Relaxed crystal structures

NaIO2F2 (Cmcm), relaxed in PBE:
{"group": "Cmcm", "cell": {"a": 7.188, "b": 7.581, "c": 7.366}, "sites": [["Na", "4a", 0, 0, 0], ["I", "4c", 0, 0.459, 0.25], ["O", "8f", 0, 0.3114, 0.0581], ["F", "8g", 0.2112, 0.9677, 0.25]]}

NaClO4 (Cmcm), relaxed in PBE:
{"group": "Cmcm", "cell": {"a": 5.523, "b": 8.72, "c": 7.672}, "sites": [["Na", "4a", 0, 0, 0], ["Cl", "4c", 0, 0.3577, 0.25], ["O", "8f", 0, 0.2639, 0.0932], ["O", "8g", 0.2168, 0.4561, 0.25]]}

NaBF4 (Cmcm), relaxed in PBE:
{"group": "Cmcm", "cell": {"a": 5.34, "b": 8.375, "c": 7.44}, "sites": [["Na", "4a", 0, 0, 0], ["B", "4c", 0, 0.3576, 0.25], ["F", "8f", 0, 0.2632, 0.0943], ["F", "8g", 0.2176, 0.4566, 0.25]]}

MgBeF4 (Cmcm), relaxed in PBE:
{"group": "Cmcm", "cell": {"a": 5.313, "b": 7.902, "c": 6.412}, "sites": [["Mg", "4a", 0, 0, 0], ["Be", "4c", 0, 0.3509, 0.25], ["F", "8f", 0, 0.242, 0.0526], ["F", "8g", 0.2493, 0.4674, 0.25]]}

CaBeF4 (Cmcm), relaxed in PBE:
{"group": "Cmcm", "cell": {"a": 5.448, "b": 8.255, "c": 7.47}, "sites": [["Ca", "4a", 0, 0, 0], ["Be", "4c", 0, 0.3625, 0.25], ["F", "8f", 0, 0.2625, 0.076], ["F", "8g", 0.2419, 0.4711, 0.25]]}

LiYF4 (Cmcm), relaxed in PBE:
{"group": "Cmcm", "cell": {"a": 6.414, "b": 7.228, "c": 7.266}, "sites": [["Y", "4a", 0, 0, 0], ["Li", "4c", 0, 0.4349, 0.25], ["F", "8f", 0, 0.2948, 0.0262], ["F", "8g", 0.2945, 0.4924, 0.25]]}
